Relaxed structures from a DFT study of atomic O adsorbed on fluorinated rutile TiO2(110), with 5.2 terminal F and 5.2 bridging F per nm²

They can include metastable forms and reference structures, such as a clean host or a free molecule. Learned potentials proposed many of the starting structures, and made any amorphous part.

A slab (F12H12O73Ti36), relaxed in r2SCAN+rVV10 with the first 54 atoms held:
133
Lattice="10.9719 0 0 3.3121 10.4601 0 0 0 28" pbc="T T F"
H 0.694 0.504 5
H 3.074 2.247 5
H 5.455 3.991 5
H 7.835 5.734 5
H 10.216 7.477 5
H 12.597 9.221 5
H 6.2 1.511 5.433
O 2.484 1.582 5.391
O 4.865 3.325 5.391
H 8.581 3.255 5.433
H 10.962 4.998 5.433
O 7.245 5.068 5.391
H 2.371 6.741 5.433
O 9.626 6.812 5.391
H 4.751 8.485 5.433
O 12.007 8.555 5.391
H 7.132 10.228 5.433
O 3.415 10.299 5.391
O 6.676 0.872 6.001
O 9.057 2.615 6.001
O 11.438 4.358 6.001
O 2.846 6.102 6.001
O 5.227 7.845 6.001
O 7.608 9.588 6.001
Ti 0 0 7.27
Ti 5.486 0 7.27
O 9.032 0.152 7.27
O 4.321 1.591 7.27
Ti 2.381 1.743 7.27
Ti 7.867 1.743 7.27
O 11.413 1.895 7.27
O 6.701 3.335 7.27
Ti 4.761 3.487 7.27
Ti 10.247 3.487 7.27
O 2.821 3.639 7.27
O 9.082 5.078 7.27
Ti 1.656 5.23 7.27
Ti 7.142 5.23 7.27
O 5.202 5.382 7.27
O 11.463 6.821 7.27
Ti 4.037 6.973 7.27
Ti 9.523 6.973 7.27
O 7.583 7.125 7.27
O 2.871 8.565 7.27
Ti 6.417 8.717 7.27
Ti 11.903 8.717 7.27
O 9.963 8.869 7.27
O 5.252 10.308 7.27
O 6.676 0.872 8.538
O 9.057 2.615 8.538
O 11.438 4.358 8.538
O 2.846 6.102 8.538
O 5.227 7.845 8.538
O 7.608 9.588 8.538
O 2.401 1.738 9.272
O 4.781 3.478 9.277
O 7.164 5.222 9.277
O 9.544 6.965 9.28
O 11.929 8.711 9.29
O 3.33 10.444 9.279
O 8.624 0.731 10.529
Ti 1.254 0.88 10.548
Ti 6.681 0.876 10.497
O 4.764 1.003 10.53
O 11.008 2.473 10.526
Ti 9.079 2.605 10.494
O 7.147 2.747 10.535
Ti 11.456 4.349 10.496
O 9.528 4.49 10.534
O 4.782 5.949 10.536
Ti 2.854 6.113 10.504
O 11.91 6.238 10.546
O 7.176 7.698 10.528
Ti 5.246 7.823 10.526
O 9.553 9.444 10.526
Ti 7.627 9.576 10.488
O 5.689 9.71 10.547
Ti 3.621 2.638 10.575
O 2.416 4.221 10.552
Ti 6.005 4.375 10.568
Ti 8.389 6.114 10.554
Ti 10.755 7.864 10.609
O 3.313 7.978 10.556
Ti 13.119 9.603 10.556
O 0.008 0.019 11.817
O 2.411 1.718 11.794
O 4.793 3.476 11.812
O 7.162 5.221 11.813
O 9.547 6.959 11.815
O 11.91 8.721 11.836
O 6.692 0.861 12.511
O 9.076 2.624 12.513
O 11.439 4.369 12.515
O 5.247 7.788 12.531
O 7.632 9.582 12.501
O 2.853 6.134 12.581
O 3.009 8.673 13.558
Ti 7.888 1.709 13.703
O 2.825 3.613 13.68
Ti 10.205 3.562 13.7
Ti 1.722 5.124 13.723
Ti 6.362 8.755 13.657
O 9.96 8.873 13.734
O 5.294 10.301 13.743
Ti 8.841 10.389 13.707
O 9.025 0.21 13.759
Ti 10.944 0.248 13.819
O 4.385 1.545 13.779
O 11.459 2.006 13.774
O 6.746 3.304 13.785
O 9.115 5.061 13.787
O 5.21 5.385 13.798
O 11.485 6.786 13.84
Ti 4.049 6.876 13.837
O 7.587 7.146 13.771
Ti 2.473 1.725 13.891
Ti 4.861 3.423 13.888
Ti 7.141 5.292 13.89
Ti 9.526 6.993 13.915
Ti 11.943 8.623 13.967
O 2.734 7.971 14.789
F 6.692 0.856 15.006
F 9.083 2.615 15.009
F 11.444 4.352 15.022
F 5.307 7.846 15.023
F 7.626 9.575 14.993
F 2.964 5.684 15.088
F 2.409 1.746 15.644
F 4.735 3.466 15.637
F 7.172 5.215 15.646
F 11.592 9.014 15.647
F 3.332 10.415 15.557
F 9.505 6.994 15.668

A slab (F12H12O73Ti36), relaxed in r2SCAN+rVV10 with the first 54 atoms held:
133
Lattice="10.9719 0 0 3.3121 10.4601 0 0 0 28" pbc="T T F"
H 0.694 0.504 5
H 3.074 2.247 5
H 5.455 3.991 5
H 7.835 5.734 5
H 10.216 7.477 5
H 12.597 9.221 5
H 6.2 1.511 5.433
O 2.484 1.582 5.391
O 4.865 3.325 5.391
H 8.581 3.255 5.433
H 10.962 4.998 5.433
O 7.245 5.068 5.391
H 2.371 6.741 5.433
O 9.626 6.812 5.391
H 4.751 8.485 5.433
O 12.007 8.555 5.391
H 7.132 10.228 5.433
O 3.415 10.299 5.391
O 6.676 0.872 6.001
O 9.057 2.615 6.001
O 11.438 4.358 6.001
O 2.846 6.102 6.001
O 5.227 7.845 6.001
O 7.608 9.588 6.001
Ti 0 0 7.27
Ti 5.486 0 7.27
O 9.032 0.152 7.27
O 4.321 1.591 7.27
Ti 2.381 1.743 7.27
Ti 7.867 1.743 7.27
O 11.413 1.895 7.27
O 6.701 3.335 7.27
Ti 4.761 3.487 7.27
Ti 10.247 3.487 7.27
O 2.821 3.639 7.27
O 9.082 5.078 7.27
Ti 1.656 5.23 7.27
Ti 7.142 5.23 7.27
O 5.202 5.382 7.27
O 11.463 6.821 7.27
Ti 4.037 6.973 7.27
Ti 9.523 6.973 7.27
O 7.583 7.125 7.27
O 2.871 8.565 7.27
Ti 6.417 8.717 7.27
Ti 11.903 8.717 7.27
O 9.963 8.869 7.27
O 5.252 10.308 7.27
O 6.676 0.872 8.538
O 9.057 2.615 8.538
O 11.438 4.358 8.538
O 2.846 6.102 8.538
O 5.227 7.845 8.538
O 7.608 9.588 8.538
O 2.404 1.732 9.279
O 4.784 3.475 9.279
O 7.17 5.22 9.281
O 9.545 6.963 9.289
O 11.923 8.701 9.282
O 3.336 10.449 9.279
O 8.62 0.723 10.521
Ti 6.685 0.859 10.498
O 4.763 0.999 10.545
O 11.003 2.467 10.524
Ti 9.068 2.598 10.498
O 7.143 2.743 10.541
O 2.412 4.211 10.524
Ti 11.449 4.342 10.499
O 9.524 4.484 10.545
O 4.794 5.956 10.522
Ti 2.858 6.087 10.498
O 11.907 6.23 10.545
O 7.174 7.697 10.53
Ti 5.236 7.832 10.498
O 3.314 7.974 10.542
O 9.553 9.44 10.53
Ti 7.621 9.569 10.499
O 5.695 9.717 10.544
Ti 1.208 0.859 10.568
Ti 3.588 2.603 10.567
Ti 5.965 4.347 10.574
Ti 8.346 6.085 10.57
Ti 10.735 7.835 10.571
Ti 13.111 9.58 10.573
O 2.394 1.741 11.814
O 4.776 3.487 11.814
O 7.151 5.23 11.816
O 9.542 6.963 11.836
O 11.917 8.72 11.816
O 3.324 10.458 11.815
O 6.699 0.857 12.518
O 9.074 2.586 12.514
O 11.462 4.338 12.511
O 2.881 6.086 12.514
O 5.247 7.829 12.518
O 7.632 9.567 12.521
Ti 5.444 0.074 13.709
Ti 7.84 1.792 13.711
Ti 10.201 3.56 13.7
O 9.109 5.027 13.726
Ti 12.583 5.306 13.701
O 11.517 6.791 13.727
Ti 4.011 7.021 13.71
Ti 6.371 8.788 13.711
O 9.03 0.166 13.812
O 4.359 1.562 13.752
O 11.41 1.91 13.804
O 6.739 3.296 13.764
O 2.822 3.656 13.805
O 5.203 5.398 13.811
O 7.57 7.138 13.825
O 2.912 8.527 13.764
O 9.969 8.895 13.824
O 5.283 10.273 13.752
Ti 10.949 0.05 13.9
Ti 2.343 1.808 13.89
Ti 4.734 3.533 13.9
Ti 7.124 5.254 13.902
Ti 9.462 7.071 13.878
Ti 11.9 8.751 13.902
F 6.683 0.872 15.018
F 9.071 2.614 15.013
F 11.439 4.37 15.007
F 2.856 6.098 15.013
F 5.238 7.848 15.018
F 7.592 9.624 15.013
F 2.443 1.674 15.638
F 4.816 3.424 15.65
F 3.371 10.401 15.65
F 7.206 5.162 15.653
O 9.793 6.606 15.676
F 11.961 8.644 15.653
F 8.995 7.718 16.11

A slab (F12H12O72Ti36), relaxed in r2SCAN+rVV10 with the first 54 atoms held:
132
Lattice="10.9719 0 0 3.3121 10.4601 0 0 0 28" pbc="T T F"
H 0.694 0.504 5
H 3.074 2.247 5
H 5.455 3.991 5
H 7.835 5.734 5
H 10.216 7.477 5
H 12.597 9.221 5
H 6.2 1.511 5.433
O 2.484 1.582 5.391
O 4.865 3.325 5.391
H 8.581 3.255 5.433
H 10.962 4.998 5.433
O 7.245 5.068 5.391
H 2.371 6.741 5.433
O 9.626 6.812 5.391
H 4.751 8.485 5.433
O 12.007 8.555 5.391
H 7.132 10.228 5.433
O 3.415 10.299 5.391
O 6.676 0.872 6.001
O 9.057 2.615 6.001
O 11.438 4.358 6.001
O 2.846 6.102 6.001
O 5.227 7.845 6.001
O 7.608 9.588 6.001
Ti 0 0 7.27
Ti 5.486 0 7.27
O 9.032 0.152 7.27
O 4.321 1.591 7.27
Ti 2.381 1.743 7.27
Ti 7.867 1.743 7.27
O 11.413 1.895 7.27
O 6.701 3.335 7.27
Ti 4.761 3.487 7.27
Ti 10.247 3.487 7.27
O 2.821 3.639 7.27
O 9.082 5.078 7.27
Ti 1.656 5.23 7.27
Ti 7.142 5.23 7.27
O 5.202 5.382 7.27
O 11.463 6.821 7.27
Ti 4.037 6.973 7.27
Ti 9.523 6.973 7.27
O 7.583 7.125 7.27
O 2.871 8.565 7.27
Ti 6.417 8.717 7.27
Ti 11.903 8.717 7.27
O 9.963 8.869 7.27
O 5.252 10.308 7.27
O 6.676 0.872 8.538
O 9.057 2.615 8.538
O 11.438 4.358 8.538
O 2.846 6.102 8.538
O 5.227 7.845 8.538
O 7.608 9.588 8.538
O 2.402 1.73 9.279
O 4.782 3.473 9.279
O 7.163 5.217 9.279
O 9.544 6.96 9.279
O 11.924 8.704 9.279
O 3.333 10.447 9.279
O 8.626 0.725 10.528
Ti 6.7 0.868 10.498
O 4.767 1 10.545
O 11.006 2.468 10.528
Ti 9.082 2.61 10.498
O 7.148 2.744 10.544
O 2.415 4.212 10.528
Ti 11.462 4.354 10.497
O 9.529 4.487 10.544
O 4.796 5.955 10.527
Ti 2.87 6.098 10.497
O 11.909 6.23 10.544
O 7.176 7.699 10.528
Ti 5.252 7.84 10.498
O 3.318 7.974 10.544
O 9.557 9.442 10.528
Ti 7.632 9.585 10.497
O 5.698 9.717 10.545
Ti 1.261 0.898 10.573
Ti 3.641 2.643 10.571
Ti 6.022 4.385 10.573
Ti 8.403 6.128 10.571
Ti 10.783 7.872 10.573
Ti 13.164 9.615 10.571
O 2.4 1.738 11.82
O 4.782 3.481 11.819
O 7.162 5.224 11.819
O 9.543 6.968 11.819
O 11.924 8.711 11.82
O 3.333 10.454 11.82
O 6.702 0.853 12.521
O 9.084 2.597 12.521
O 11.465 4.34 12.521
O 2.873 6.083 12.521
O 5.253 7.826 12.521
O 7.634 9.57 12.521
Ti 7.939 1.664 13.713
Ti 10.319 3.408 13.712
Ti 1.728 5.151 13.713
Ti 4.109 6.894 13.713
Ti 6.489 8.637 13.713
Ti 8.87 10.381 13.712
O 9.037 0.164 13.78
O 4.365 1.55 13.797
O 11.417 1.907 13.78
O 6.745 3.293 13.797
O 2.826 3.651 13.779
O 9.127 5.036 13.796
O 5.207 5.394 13.779
O 11.507 6.78 13.796
O 7.587 7.137 13.779
O 2.916 8.522 13.796
O 9.968 8.881 13.78
O 5.297 10.266 13.796
Ti 2.444 1.676 13.902
Ti 4.825 3.419 13.902
Ti 7.206 5.162 13.902
Ti 9.587 6.906 13.902
Ti 11.968 8.649 13.902
Ti 3.377 10.392 13.902
F 6.701 0.856 15.019
F 9.081 2.601 15.019
F 11.463 4.343 15.019
F 2.872 6.085 15.019
F 5.251 7.83 15.019
F 7.632 9.573 15.019
F 0.004 0.013 15.654
F 2.382 1.76 15.654
F 4.762 3.504 15.654
F 7.145 5.246 15.654
F 9.525 6.989 15.654
F 11.908 8.731 15.654
